Relaxed surfaces of TeSe3Mg4 (R-3m)

Miller indices refer to the conventional cell with roughly a = 3.9 Å, c = 38.5 Å. A slab's termination, or an adsorbate's site, needn't be the most stable one. Unless it was free, the lattice is the bulk crystal's, which may come from another functional.

A (01-18) slab (16 Mg, 12 Se and 4 Te atoms), relaxed in r2SCAN+rVV10 with the first 16 atoms held:
32
Lattice="3.9423 0 0 0 15.7756 0 0 0 22.8776" pbc="T T F"
Mg 1.971 1.845 9.948
Te 0 3.953 10.045
Se 0 11.841 10.045
Mg 1.971 13.769 10.013
Se 0 15.697 9.982
Mg 1.971 6.062 10.141
Se 0 7.985 10.107
Mg 1.971 9.913 10.076
Mg 0 15.65 12.736
Te 1.971 1.983 12.833
Se 1.971 9.871 12.833
Mg 0 11.798 12.802
Se 1.971 13.726 12.771
Mg 0 4.091 12.929
Se 1.971 6.015 12.895
Mg 0 7.943 12.864
Te 1.971 5.971 6.971
Se 1.971 1.862 7.179
Se 1.971 13.769 7.232
Mg 0 3.823 7.263
Se 1.971 9.934 7.312
Mg 0 8.038 7.44
Mg 0 11.852 7.448
Mg 0 15.704 7.38
Mg 1.971 9.86 15.43
Mg 1.971 13.674 15.437
Mg 1.971 6.008 15.498
Mg 1.971 2.113 15.615
Se 0 7.943 15.645
Se 0 11.778 15.566
Se 0 4.074 15.699
Te 0 15.741 15.907

A (01-15) slab (32 Mg, 24 Se and 8 Te atoms), relaxed in r2SCAN+rVV10:
64
Lattice="7.8847 0 0 1.9712 14.084 0 0 0 26.8124" pbc="T T F"
Te 1.978 13.515 6.411
Mg 3.7 11.659 7.565
Mg 8.136 11.664 7.565
Se 5.921 10.124 7.774
Se 1.974 9.739 7.952
Mg 3.962 8.075 8.593
Mg 7.859 8.081 8.586
Se 1.964 6.2 8.743
Se 5.913 6.29 8.74
Mg 7.892 0.637 8.976
Mg 3.921 4.416 9.338
Se 5.918 2.572 9.444
Mg 7.898 4.433 9.393
Se 1.958 2.52 9.464
Mg 3.941 0.841 10.091
Te 3.943 12.777 10.13
Te 7.892 12.815 10.12
Mg 5.921 10.646 10.478
Mg 1.972 10.568 10.606
Se 3.956 8.768 11.094
Se 7.87 8.774 11.088
Mg 1.986 6.798 11.398
Mg 5.899 6.819 11.475
Se 3.933 4.927 11.904
Se 7.893 4.97 11.933
Mg 5.966 3.017 12.149
Mg 1.922 3.019 12.171
Se 3.944 1.184 12.699
Se 7.887 1.198 12.728
Mg 3.884 13.429 13.008
Mg 7.944 13.433 13.016
Te 1.969 11.289 13.43
Te 5.916 11.362 13.382
Mg 4.001 9.221 13.805
Mg 7.826 9.218 13.796
Se 1.97 7.382 14.114
Se 5.911 7.368 14.084
Mg 3.992 5.548 14.641
Mg 7.832 5.549 14.664
Se 1.98 3.64 14.909
Se 5.905 3.596 14.879
Mg 7.899 1.748 15.338
Mg 3.928 1.768 15.415
Se 3.929 13.882 15.718
Se 7.899 13.876 15.724
Mg 5.913 12.082 16.206
Mg 1.964 12.005 16.335
Mg 1.973 7.725 16.721
Te 7.877 9.836 16.692
Te 3.941 9.873 16.683
Se 3.955 6.046 17.348
Mg 5.9 4.134 17.42
Se 7.88 5.994 17.369
Mg 1.992 4.15 17.475
Mg 5.906 7.929 17.837
Se 7.885 2.276 18.072
Se 3.949 2.366 18.069
Mg 1.952 0.491 18.219
Mg 5.939 0.485 18.227
Se 5.911 12.912 18.86
Se 1.964 12.527 19.038
Mg 4.184 10.991 19.247
Mg 7.634 10.986 19.247
Te 5.906 9.136 20.402

A (0 1 -1 11) slab (40 Mg, 30 Se and 10 Te atoms), relaxed in r2SCAN+rVV10 with the first 30 atoms held:
80
Lattice="7.8847 0 0 1.9712 17.9637 0 0 0 26.563" pbc="T T F"
Mg 3.942 7.322 11.101
Mg 7.885 7.322 11.101
Se 1.971 9.231 11.37
Se 5.914 9.231 11.37
Mg 3.942 11.137 11.635
Mg 7.885 11.137 11.635
Te 1.971 13.205 12.057
Te 5.914 13.205 12.057
Mg 3.942 15.273 12.48
Mg 7.885 15.273 12.48
Se 1.971 17.179 12.745
Se 5.914 17.179 12.745
Mg 1.971 1.125 13.013
Mg 5.914 1.125 13.013
Se 3.942 3.034 13.281
Se 7.885 3.034 13.281
Mg 1.971 4.943 13.55
Mg 5.914 4.943 13.55
Se 3.942 6.852 13.818
Se 7.885 6.852 13.818
Mg 1.971 8.758 14.083
Mg 5.914 8.758 14.083
Te 3.942 10.826 14.506
Te 7.885 10.826 14.506
Mg 1.971 12.894 14.928
Mg 5.914 12.894 14.928
Se 3.942 14.8 15.193
Se 7.885 14.8 15.193
Mg 1.971 16.709 15.462
Mg 5.914 16.709 15.462
Te 7.886 0.505 6.652
Mg 1.743 2.343 7.71
Mg 6.144 2.34 7.715
Se 3.943 3.838 7.748
Se 7.885 4.271 7.902
Mg 1.982 5.962 8.362
Mg 5.903 5.962 8.361
Se 3.942 7.735 8.357
Se 7.883 7.858 8.381
Mg 1.948 9.709 8.825
Mg 5.941 9.712 8.825
Se 3.942 11.55 8.888
Se 7.893 11.624 8.89
Mg 1.967 13.515 9.3
Mg 5.921 13.485 9.271
Te 3.97 15.583 9.334
Mg 1.977 17.641 9.34
Te 7.857 15.625 9.376
Mg 5.905 17.524 10.144
Se 1.985 1.518 10.242
Se 5.902 1.533 10.249
Mg 3.944 3.429 10.457
Mg 7.88 3.51 10.585
Se 1.985 5.374 10.899
Se 5.899 5.382 10.901
Se 1.957 0.694 15.664
Se 5.928 0.685 15.662
Mg 3.947 2.558 15.978
Mg 7.883 2.639 16.106
Se 1.958 4.549 16.321
Se 5.925 4.534 16.314
Mg 7.894 6.507 16.419
Mg 3.936 6.39 17.223
Te 1.944 8.448 17.229
Te 5.941 8.406 17.187
Mg 3.947 10.517 17.263
Mg 7.878 10.546 17.292
Se 5.905 12.407 17.672
Se 1.972 12.481 17.675
Mg 3.966 14.322 17.738
Mg 7.858 14.319 17.738
Mg 1.961 0.105 18.201
Mg 5.924 0.105 18.202
Se 5.915 16.173 18.182
Se 1.972 16.296 18.206
Se 3.942 1.797 18.661
Se 7.884 2.229 18.815
Mg 5.684 3.727 18.848
Mg 2.199 3.725 18.853
Te 3.941 5.562 19.911

A (01-12) slab (32 Mg, 24 Se and 8 Te atoms), relaxed in r2SCAN+rVV10:
64
Lattice="7.8847 0 0 0 13.0828 0 0 0 27.7684" pbc="T T F"
Te 0.04 12.401 6.529
Se 1.945 6.145 7.177
Mg 1.729 10.845 8.101
Mg 6.172 10.908 8.09
Mg 0.268 4.646 8.342
Mg 3.627 4.608 8.272
Se 5.885 3.201 8.638
Se 3.995 9.454 8.668
Mg 7.869 0.963 8.787
Se 1.932 2.79 9.041
Se 7.841 9.152 8.98
Mg 2.033 7.489 9.394
Mg 4.023 1.456 9.862
Mg 5.847 7.739 9.961
Te 2.006 12.459 10.388
Te 5.962 12.604 10.356
Se 3.98 5.943 10.551
Se 7.845 5.911 10.607
Mg 3.931 10.495 11.199
Mg 5.961 4.131 11.282
Mg 0.057 10.453 11.353
Mg 1.888 4.102 11.48
Se 2.004 8.784 12.137
Se 3.968 2.484 12.271
Se 7.843 2.455 12.293
Se 5.897 8.888 12.27
Mg 1.894 0.738 12.98
Mg 0.051 7.066 13.036
Mg 5.968 0.789 13.146
Mg 3.907 7.085 13.098
Te 3.942 11.946 13.845
Se 1.976 5.328 13.89
Se 5.918 5.379 13.878
Te 0 11.844 13.923
Mg 2.026 9.917 14.622
Mg 3.993 3.641 14.732
Mg 7.85 3.622 14.67
Mg 5.836 9.969 14.788
Se 1.955 1.819 15.499
Se 0.026 8.223 15.498
Se 3.901 8.252 15.475
Se 5.946 1.923 15.632
Mg 5.83 6.605 16.289
Mg 4 0.254 16.415
Mg 2.019 6.576 16.486
Mg 7.874 0.212 16.569
Se 0.037 4.764 17.218
Se 3.902 4.795 17.162
Te 2.02 11.186 17.413
Te 5.948 11.331 17.38
Mg 1.905 2.968 17.807
Mg 0.081 9.251 17.907
Mg 5.975 3.218 18.375
Se 5.874 7.916 18.727
Se 3.898 1.554 18.788
Mg 3.927 9.744 18.982
Se 0.052 1.253 19.1
Se 1.943 7.505 19.13
Mg 4.21 6.061 19.426
Mg 7.569 6.099 19.497
Mg 2.229 12.881 19.678
Mg 5.672 12.944 19.668
Se 5.887 4.561 20.592
Te 3.982 11.389 21.239
